Relaxed structures from a DFT study of MoO2Cl2 adsorbed on fluorinated monoclinic ZrO2(-111), with 18.0 F per nm²

They can include metastable forms and reference structures, such as a clean host or a free molecule. Learned potentials proposed many of the starting structures, and made any amorphous part.

A slab (Cl2F48MoO50Zr36), relaxed in r2SCAN+rVV10 with the first 48 atoms held:
137
Lattice="11.9703 0 0 -4.9808 11.1149 0 0 0 32" pbc="T T F"
F 9.416 1.998 5.005
F 3.769 5.708 5.004
F -1.879 9.416 5
F 6.556 1.361 5.582
F 0.907 5.067 5.582
F 7.224 8.771 5.582
F 2.499 2.95 5.812
F 8.819 6.657 5.812
F 3.168 10.36 5.813
F -0.054 2.424 5.918
F 6.268 6.127 5.92
F 0.618 9.832 5.919
F 1.662 0.015 6.116
F 7.983 3.722 6.116
F 2.332 7.427 6.116
F 10.669 0.321 6.457
F 5.018 4.027 6.457
F -0.633 7.733 6.457
Zr 9.733 2.516 6.792
Zr 4.082 6.221 6.792
Zr -1.568 9.925 6.79
O 4.276 0.652 6.855
O -1.375 4.358 6.854
O 4.945 8.062 6.856
Zr 6.382 0.217 7.083
Zr 0.731 3.923 7.081
Zr 7.05 7.628 7.082
Zr 3.832 2.529 7.253
Zr -1.818 6.235 7.253
Zr 4.502 9.94 7.253
F 8.421 0.907 7.529
F 2.77 4.612 7.528
F -2.88 8.319 7.529
Zr 0.495 0.382 7.725
Zr 6.815 4.087 7.724
Zr 1.165 7.793 7.724
F 1.828 2.098 7.913
F 8.149 5.802 7.914
F 2.499 9.507 7.915
O 5.924 2.207 7.965
O 0.273 5.912 7.965
O 6.593 9.617 7.966
O -0.662 2.122 8.224
O 5.658 5.827 8.225
O 0.008 9.533 8.225
O 8.57 3.279 8.473
O 2.92 6.984 8.473
O -2.73 10.69 8.473
O 3.853 2.959 9.204
O -1.795 6.676 9.191
O 4.521 10.375 9.214
O 6.672 0.253 9.549
O 1.009 3.947 9.516
O 7.32 7.658 9.517
O 0.221 0.291 9.845
O 6.55 3.987 9.841
O 0.894 7.7 9.841
Zr 5.541 2.029 10.15
Zr -0.086 5.725 10.124
Zr 6.216 9.439 10.162
O 4.246 0.465 10.302
Zr -0.277 2.367 10.331
O -1.407 4.172 10.291
Zr 6.032 6.07 10.321
O 4.921 7.868 10.321
Zr 0.397 9.786 10.346
Zr 8.619 3.548 10.519
O 4.065 5.439 10.536
Zr 2.953 7.239 10.541
Zr -2.692 10.948 10.544
O 9.72 1.739 10.564
O -1.566 9.149 10.575
Zr -2.873 7.591 10.734
Zr 8.456 0.15 10.787
Zr 2.793 3.878 10.767
O 1.79 1.903 11.024
O 8.093 5.617 11.018
O 2.455 9.308 11.045
O 7.33 1.963 11.416
O 1.664 5.657 11.375
O -3.97 9.371 11.368
O 4.51 2.949 11.71
O -1.186 6.617 11.671
O 5.131 10.31 11.744
O -0.222 2.698 12.375
O 6.032 6.266 12.396
O 0.46 10.128 12.399
O 3.301 7.44 12.64
O 2.639 0.076 12.672
O 8.92 3.784 12.654
O 2.398 3.7 12.909
O -3.252 7.389 12.876
F 0.807 7.54 12.941
F 0.167 0.126 12.953
O 3.069 11.079 12.973
Zr 1.501 1.832 13.118
Zr 7.801 5.545 13.121
Zr 2.179 9.207 13.146
F 6.489 3.773 13.232
F -0.116 5.004 13.354
F 6.281 8.642 13.371
F 5.572 1.392 13.51
Zr 7.718 1.983 13.596
Zr -1.183 7.062 13.619
O 9.763 1.577 13.73
Zr 4.431 3.387 13.735
Zr 1.935 5.722 13.763
Zr -3.635 9.384 13.773
Zr 5.232 10.769 13.77
O -1.523 8.964 13.894
O 4.006 5.3 14.026
Zr -1.399 3.414 14.092
Zr 4.9 7.1 14.099
Zr -0.716 10.828 14.123
F 4.015 9.172 14.329
F 3.227 1.843 14.435
F -2.371 5.539 14.416
F 0.295 2.129 14.733
F 6.691 5.981 14.758
F 1.017 9.611 14.75
F 2.653 7.245 14.939
F 8.49 3.327 14.986
F 6.768 10.249 15.034
F -2.758 10.776 15.031
F 0.149 6.666 15.062
F 7.318 1.041 15.312
F 1.752 4.549 15.258
F -3.65 8.167 15.256
F 5.355 3.196 15.408
O 9.57 0.076 15.851
F 4.627 0.221 15.909
F -1.073 3.848 15.902
F 5.157 7.582 15.915
O 2.327 10.11 17.087
Mo 8.446 0.201 17.181
Cl 7.65 2.155 17.941
Cl 4.72 10.715 18.919

A slab (Cl2F48MoO50Zr36), relaxed in r2SCAN+rVV10 with the first 48 atoms held:
137
Lattice="11.9703 0 0 -4.9808 11.1149 0 0 0 32" pbc="T T F"
F 9.416 1.998 5.005
F 3.769 5.708 5.004
F -1.879 9.416 5
F 6.556 1.361 5.582
F 0.907 5.067 5.582
F 7.224 8.771 5.582
F 2.499 2.95 5.812
F 8.819 6.657 5.812
F 3.168 10.36 5.813
F -0.054 2.424 5.918
F 6.268 6.127 5.92
F 0.618 9.832 5.919
F 1.662 0.015 6.116
F 7.983 3.722 6.116
F 2.332 7.427 6.116
F 10.669 0.321 6.457
F 5.018 4.027 6.457
F -0.633 7.733 6.457
Zr 9.733 2.516 6.792
Zr 4.082 6.221 6.792
Zr -1.568 9.925 6.79
O 4.276 0.652 6.855
O -1.375 4.358 6.854
O 4.945 8.062 6.856
Zr 6.382 0.217 7.083
Zr 0.731 3.923 7.081
Zr 7.05 7.628 7.082
Zr 3.832 2.529 7.253
Zr -1.818 6.235 7.253
Zr 4.502 9.94 7.253
F 8.421 0.907 7.529
F 2.77 4.612 7.528
F -2.88 8.319 7.529
Zr 0.495 0.382 7.725
Zr 6.815 4.087 7.724
Zr 1.165 7.793 7.724
F 1.828 2.098 7.913
F 8.149 5.802 7.914
F 2.499 9.507 7.915
O 5.924 2.207 7.965
O 0.273 5.912 7.965
O 6.593 9.617 7.966
O -0.662 2.122 8.224
O 5.658 5.827 8.225
O 0.008 9.533 8.225
O 8.57 3.279 8.473
O 2.92 6.984 8.473
O -2.73 10.69 8.473
O 3.853 2.959 9.202
O -1.795 6.677 9.191
O 4.52 10.374 9.216
O 6.671 0.25 9.547
O 1.009 3.947 9.513
O 7.32 7.659 9.518
O 0.221 0.29 9.844
O 6.549 3.987 9.842
O 0.895 7.703 9.841
Zr 5.544 2.027 10.149
Zr -0.088 5.724 10.122
Zr 6.216 9.44 10.161
O 4.247 0.465 10.303
Zr -0.279 2.367 10.33
O -1.407 4.17 10.285
Zr 6.035 6.069 10.323
O 4.922 7.869 10.327
Zr 0.397 9.785 10.346
Zr 8.616 3.545 10.522
O 4.067 5.44 10.537
Zr 2.953 7.239 10.539
Zr -2.692 10.95 10.543
O 9.72 1.737 10.568
O -1.566 9.149 10.577
Zr -2.873 7.59 10.735
Zr 8.451 0.155 10.79
Zr 2.791 3.879 10.762
O 1.786 1.907 11.024
O 8.094 5.615 11.02
O 2.459 9.309 11.048
O 7.327 1.958 11.415
O 1.663 5.659 11.37
O -3.969 9.372 11.37
O 4.502 2.948 11.705
O -1.184 6.618 11.668
O 5.135 10.318 11.747
O -0.23 2.694 12.38
O 6.039 6.262 12.399
O 0.462 10.124 12.402
O 8.944 3.785 12.644
O 3.3 7.431 12.638
O 2.641 0.082 12.668
O 2.396 3.707 12.907
O -3.25 7.386 12.876
F 0.808 7.542 12.941
F 0.165 0.135 12.95
O 3.077 11.081 12.98
Zr 1.501 1.837 13.119
Zr 7.811 5.532 13.128
Zr 2.183 9.206 13.147
F 6.488 3.771 13.197
F -0.108 5.012 13.359
F 6.287 8.641 13.363
F 5.559 1.389 13.495
Zr 7.699 1.979 13.636
Zr -1.183 7.069 13.616
Zr 4.432 3.393 13.722
O 9.758 1.579 13.811
Zr 1.938 5.729 13.759
Zr -3.636 9.386 13.769
Zr 5.229 10.772 13.762
O -1.522 8.971 13.895
O 4.006 5.303 14.033
Zr -1.402 3.422 14.088
Zr 4.911 7.098 14.088
Zr -0.72 10.835 14.116
F 4.028 9.162 14.312
F 3.231 1.852 14.433
F -2.361 5.548 14.419
F 0.311 2.153 14.738
F 6.695 5.976 14.759
F 1.035 9.632 14.758
F 2.638 7.264 14.933
F 8.445 3.399 14.957
F 6.772 10.25 15.023
F -2.768 10.788 15.02
F 0.137 6.683 15.069
F 7.303 1.078 15.322
F 1.749 4.57 15.263
F -3.648 8.17 15.254
F 5.381 3.196 15.383
F 4.599 0.209 15.913
F -1.104 3.834 15.911
F 5.153 7.574 15.908
O 4.561 11.077 15.883
Mo 8.711 0.233 17.378
Cl 1.974 10.022 17.648
Cl 8.36 2.369 17.882
O 4.798 10.851 18.551

A slab (Cl2F48MoO50Zr36), relaxed in r2SCAN+rVV10 with the first 48 atoms held:
137
Lattice="11.9703 0 0 -4.9808 11.1149 0 0 0 32" pbc="T T F"
F 9.416 1.998 5.005
F 3.769 5.708 5.004
F -1.879 9.416 5
F 6.556 1.361 5.582
F 0.907 5.067 5.582
F 7.224 8.771 5.582
F 2.499 2.95 5.812
F 8.819 6.657 5.812
F 3.168 10.36 5.813
F -0.054 2.424 5.918
F 6.268 6.127 5.92
F 0.618 9.832 5.919
F 1.662 0.015 6.116
F 7.983 3.722 6.116
F 2.332 7.427 6.116
F 10.669 0.321 6.457
F 5.018 4.027 6.457
F -0.633 7.733 6.457
Zr 9.733 2.516 6.792
Zr 4.082 6.221 6.792
Zr -1.568 9.925 6.79
O 4.276 0.652 6.855
O -1.375 4.358 6.854
O 4.945 8.062 6.856
Zr 6.382 0.217 7.083
Zr 0.731 3.923 7.081
Zr 7.05 7.628 7.082
Zr 3.832 2.529 7.253
Zr -1.818 6.235 7.253
Zr 4.502 9.94 7.253
F 8.421 0.907 7.529
F 2.77 4.612 7.528
F -2.88 8.319 7.529
Zr 0.495 0.382 7.725
Zr 6.815 4.087 7.724
Zr 1.165 7.793 7.724
F 1.828 2.098 7.913
F 8.149 5.802 7.914
F 2.499 9.507 7.915
O 5.924 2.207 7.965
O 0.273 5.912 7.965
O 6.593 9.617 7.966
O -0.662 2.122 8.224
O 5.658 5.827 8.225
O 0.008 9.533 8.225
O 8.57 3.279 8.473
O 2.92 6.984 8.473
O -2.73 10.69 8.473
O 3.854 2.972 9.19
O -1.802 6.669 9.216
O 4.523 10.369 9.203
O 6.659 0.24 9.512
O 0.999 3.953 9.519
O 7.341 7.659 9.55
O 0.229 0.282 9.842
O 6.546 4 9.841
O 0.89 7.702 9.843
Zr 5.562 2.019 10.121
Zr -0.104 5.736 10.161
Zr 6.213 9.437 10.151
O 4.244 0.465 10.287
Zr -0.284 2.364 10.323
O -1.397 4.164 10.33
Zr 6.048 6.079 10.348
O 4.917 7.874 10.301
Zr 0.39 9.777 10.332
O 9.718 1.733 10.539
Zr 8.602 3.533 10.54
Zr 2.958 7.245 10.542
Zr -2.684 10.955 10.52
O 4.085 5.445 10.58
O -1.581 9.147 10.57
Zr 2.776 3.886 10.736
Zr 8.44 0.173 10.762
Zr -2.851 7.564 10.793
O 1.777 1.909 11.024
O 2.454 9.317 11.026
O 8.11 5.604 11.057
O 7.31 1.952 11.365
O 1.682 5.67 11.366
O -3.973 9.369 11.417
O 4.465 2.915 11.665
O -1.184 6.619 11.745
O 5.171 10.351 11.708
O -0.274 2.559 12.398
O 6.113 6.421 12.407
O 0.436 10.098 12.385
O 2.625 0.069 12.641
O 8.941 3.706 12.633
O 3.317 7.496 12.664
O 8.047 0.004 12.907
O 2.402 3.685 12.88
F 6.452 3.849 12.931
O -3.241 7.385 12.992
F 0.838 7.543 12.959
Zr 1.498 1.823 13.133
Zr 2.172 9.248 13.122
F 0.165 0.073 13.186
Zr 7.832 5.498 13.155
F 5.545 1.31 13.349
F -0.017 4.941 13.359
F 6.249 8.803 13.518
Zr 4.469 3.371 13.611
Zr -3.591 9.408 13.634
Zr 5.102 10.81 13.724
Zr 7.587 2.033 13.755
Zr 2.01 5.684 13.776
Zr -1.093 7.073 13.762
O 4.126 5.273 13.911
O -1.544 8.995 13.855
O 9.654 1.603 14.04
Zr -1.402 3.391 14.075
Zr 4.928 7.137 14.109
Zr -0.724 10.841 14.098
F -2.273 5.433 14.258
F 3.296 1.85 14.41
F 3.906 9.265 14.429
F 0.987 9.572 14.744
F 0.381 2.275 14.757
F 6.709 5.966 14.774
F 8.265 3.589 14.917
F -2.868 10.852 14.944
F 0.432 6.554 15.037
F 2.86 7.104 15.009
F 5.79 2.979 15.06
F 7.409 0.877 15.263
F 1.99 4.477 15.265
F 8.009 8.531 15.36
F 6.052 10.616 15.383
F 4.582 0.181 15.9
F -1.173 3.865 15.898
O -1.826 7.264 15.861
F 5.234 7.622 15.912
Mo -2.579 7.863 17.306
O -2.443 9.517 17.401
Cl 7.395 7.083 17.906
Cl -1.268 7.11 18.936

A slab (Cl2F48MoO50Zr36), relaxed in r2SCAN+rVV10 with the first 48 atoms held:
137
Lattice="11.9703 0 0 -4.9808 11.1149 0 0 0 32" pbc="T T F"
F 9.416 1.998 5.005
F 3.769 5.708 5.004
F -1.879 9.416 5
F 6.556 1.361 5.582
F 0.907 5.067 5.582
F 7.224 8.771 5.582
F 2.499 2.95 5.812
F 8.819 6.657 5.812
F 3.168 10.36 5.813
F -0.054 2.424 5.918
F 6.268 6.127 5.92
F 0.618 9.832 5.919
F 1.662 0.015 6.116
F 7.983 3.722 6.116
F 2.332 7.427 6.116
F 10.669 0.321 6.457
F 5.018 4.027 6.457
F -0.633 7.733 6.457
Zr 9.733 2.516 6.792
Zr 4.082 6.221 6.792
Zr -1.568 9.925 6.79
O 4.276 0.652 6.855
O -1.375 4.358 6.854
O 4.945 8.062 6.856
Zr 6.382 0.217 7.083
Zr 0.731 3.923 7.081
Zr 7.05 7.628 7.082
Zr 3.832 2.529 7.253
Zr -1.818 6.235 7.253
Zr 4.502 9.94 7.253
F 8.421 0.907 7.529
F 2.77 4.612 7.528
F -2.88 8.319 7.529
Zr 0.495 0.382 7.725
Zr 6.815 4.087 7.724
Zr 1.165 7.793 7.724
F 1.828 2.098 7.913
F 8.149 5.802 7.914
F 2.499 9.507 7.915
O 5.924 2.207 7.965
O 0.273 5.912 7.965
O 6.593 9.617 7.966
O -0.662 2.122 8.224
O 5.658 5.827 8.225
O 0.008 9.533 8.225
O 8.57 3.279 8.473
O 2.92 6.984 8.473
O -2.73 10.69 8.473
O 3.856 2.979 9.198
O -1.796 6.682 9.207
O 4.539 10.405 9.195
O 6.652 0.248 9.524
O 1.014 3.946 9.531
O 7.354 7.66 9.539
O 0.238 0.285 9.803
O 6.547 4.009 9.837
O 0.893 7.703 9.843
Zr 5.545 2.036 10.143
Zr -0.099 5.715 10.145
Zr 6.239 9.429 10.134
O -1.425 4.159 10.215
O 4.918 7.863 10.217
O 4.23 0.472 10.319
Zr 6.04 6.084 10.329
Zr 0.378 9.788 10.34
Zr -0.292 2.356 10.384
Zr 8.61 3.568 10.526
Zr 2.965 7.25 10.512
O 9.73 1.734 10.639
O 4.088 5.447 10.594
O -1.576 9.163 10.601
Zr -2.71 10.97 10.552
Zr 8.43 0.164 10.729
Zr 2.782 3.872 10.755
Zr -2.841 7.571 10.774
O 1.789 1.93 11.044
O 2.452 9.316 11.014
O 8.081 5.62 11.065
O 7.32 1.985 11.37
O 1.681 5.676 11.386
O -3.98 9.385 11.411
O 4.487 2.922 11.688
O -1.137 6.583 11.709
O 5.069 10.162 11.689
F -0.177 0.665 12.257
O -0.167 3.059 12.382
O 6.114 6.513 12.41
O 0.522 10.19 12.39
O 8.964 3.815 12.64
O 3.334 7.463 12.614
O 2.503 0.082 12.739
O 8.144 0.051 12.892
O 2.434 3.717 12.931
O -3.208 7.397 12.924
Zr 1.402 1.87 13.14
F 6.457 3.864 13.054
Zr 2.223 9.278 13.1
Zr 7.812 5.552 13.178
F 0.885 7.541 13.155
F 5.601 1.429 13.469
Zr 7.724 2.047 13.642
Zr 2.12 5.745 13.648
F 6.388 8.9 13.622
Zr 5.3 10.893 13.566
Zr 4.449 3.379 13.687
F -0.001 5.219 13.689
Zr -1.158 7.104 13.721
O -1.405 9.033 13.689
Zr -3.44 9.432 13.704
O 9.807 1.676 13.909
O 4.167 5.337 13.908
Zr -1.39 3.544 14.106
Zr 4.955 7.199 14.066
F 4.047 9.262 14.195
Zr -0.618 10.884 14.19
F 3.225 1.828 14.404
F -2.388 5.569 14.441
F -4.638 11.083 14.357
F 0.39 2.482 14.773
F 6.668 6.074 14.791
F 1.116 9.683 14.757
F 8.258 3.576 14.903
F 2.846 7.23 14.945
F 7.505 1.022 15.234
F -2.413 10.601 15.2
F 5.482 3.203 15.304
F 1.929 4.785 15.292
F -3.587 8.331 15.288
F -0.28 7.093 15.433
O 5.291 10.663 15.758
F 4.856 0.385 15.902
F 5.27 7.89 15.897
F -1.267 3.849 15.968
Mo 5.059 9.933 17.324
Cl 3.062 8.983 17.575
Cl 6.863 8.912 18.138
O 9.916 0.124 18.34

A slab (Cl2F48MoO50Zr36), relaxed in r2SCAN+rVV10 with the first 48 atoms held:
137
Lattice="11.9703 0 0 -4.9808 11.1149 0 0 0 32" pbc="T T F"
F 9.416 1.998 5.005
F 3.769 5.708 5.004
F -1.879 9.416 5
F 6.556 1.361 5.582
F 0.907 5.067 5.582
F 7.224 8.771 5.582
F 2.499 2.95 5.812
F 8.819 6.657 5.812
F 3.168 10.36 5.813
F -0.054 2.424 5.918
F 6.268 6.127 5.92
F 0.618 9.832 5.919
F 1.662 0.015 6.116
F 7.983 3.722 6.116
F 2.332 7.427 6.116
F 10.669 0.321 6.457
F 5.018 4.027 6.457
F -0.633 7.733 6.457
Zr 9.733 2.516 6.792
Zr 4.082 6.221 6.792
Zr -1.568 9.925 6.79
O 4.276 0.652 6.855
O -1.375 4.358 6.854
O 4.945 8.062 6.856
Zr 6.382 0.217 7.083
Zr 0.731 3.923 7.081
Zr 7.05 7.628 7.082
Zr 3.832 2.529 7.253
Zr -1.818 6.235 7.253
Zr 4.502 9.94 7.253
F 8.421 0.907 7.529
F 2.77 4.612 7.528
F -2.88 8.319 7.529
Zr 0.495 0.382 7.725
Zr 6.815 4.087 7.724
Zr 1.165 7.793 7.724
F 1.828 2.098 7.913
F 8.149 5.802 7.914
F 2.499 9.507 7.915
O 5.924 2.207 7.965
O 0.273 5.912 7.965
O 6.593 9.617 7.966
O -0.662 2.122 8.224
O 5.658 5.827 8.225
O 0.008 9.533 8.225
O 8.57 3.279 8.473
O 2.92 6.984 8.473
O -2.73 10.69 8.473
O 3.851 2.962 9.201
O -1.799 6.672 9.198
O 4.521 10.375 9.2
O 6.657 0.242 9.517
O 1.007 3.946 9.513
O 7.324 7.652 9.511
O 0.223 0.289 9.839
O 6.544 3.992 9.839
O 0.893 7.698 9.839
Zr 5.558 2.02 10.128
Zr -0.094 5.725 10.126
Zr 6.227 9.429 10.126
O 4.253 0.462 10.315
Zr -0.284 2.362 10.334
O -1.4 4.167 10.301
Zr 6.035 6.067 10.336
O 4.921 7.871 10.312
Zr 0.386 9.771 10.339
Zr 8.607 3.542 10.541
Zr 2.956 7.244 10.544
Zr -2.694 10.95 10.545
O 9.722 1.736 10.565
O 4.069 5.44 10.562
O -1.58 9.147 10.564
Zr -2.881 7.589 10.749
Zr 8.42 0.176 10.754
Zr 2.769 3.882 10.752
O 1.777 1.907 11.039
O 8.096 5.616 11.03
O 2.448 9.314 11.035
O 7.324 1.959 11.373
O 1.669 5.662 11.368
O -3.981 9.369 11.366
O 4.482 2.938 11.686
O -1.176 6.639 11.684
O 5.144 10.339 11.687
O -0.251 2.636 12.401
O 6.061 6.316 12.406
O 0.412 10.019 12.408
O 2.668 0.085 12.658
O 9.002 3.811 12.65
O 3.337 7.488 12.657
O 2.403 3.691 12.905
O -3.252 7.399 12.903
O 3.061 11.091 12.904
F 0.177 0.104 12.961
F 6.511 3.799 12.976
F 0.847 7.502 12.971
Zr 7.831 5.529 13.142
Zr 2.178 9.22 13.15
Zr 1.515 1.816 13.15
F 5.553 1.27 13.352
F -0.101 4.984 13.355
F 6.223 8.678 13.35
Zr 4.5 3.363 13.631
Zr -1.159 7.068 13.63
Zr 5.165 10.767 13.628
Zr 7.593 1.96 13.801
Zr 1.945 5.676 13.798
Zr -3.709 9.383 13.807
O 9.7 1.543 13.944
O 4.051 5.24 14.024
O -1.603 8.948 14.021
Zr -1.415 3.377 14.072
Zr 4.906 7.085 14.103
Zr -0.744 10.79 14.104
F 3.302 1.876 14.429
F -2.352 5.578 14.437
F 3.972 9.279 14.431
F 0.315 2.158 14.743
F 6.667 5.879 14.758
F 1.011 9.582 14.761
F 8.428 3.434 14.973
F 2.742 7.165 14.97
F -2.905 10.874 14.971
F 5.854 2.925 15.062
F 0.182 6.644 15.068
F 6.528 10.334 15.051
F 7.442 0.799 15.29
F 1.765 4.523 15.287
F 8.101 8.219 15.294
F 4.572 0.202 15.882
F -1.039 3.925 15.879
F 5.236 7.604 15.885
Cl 10.011 1.386 17.277
O 1.04 2.732 17.479
Mo -0.448 2.798 18.246
Cl -1.072 4.918 18.71
O -0.188 2.111 19.747
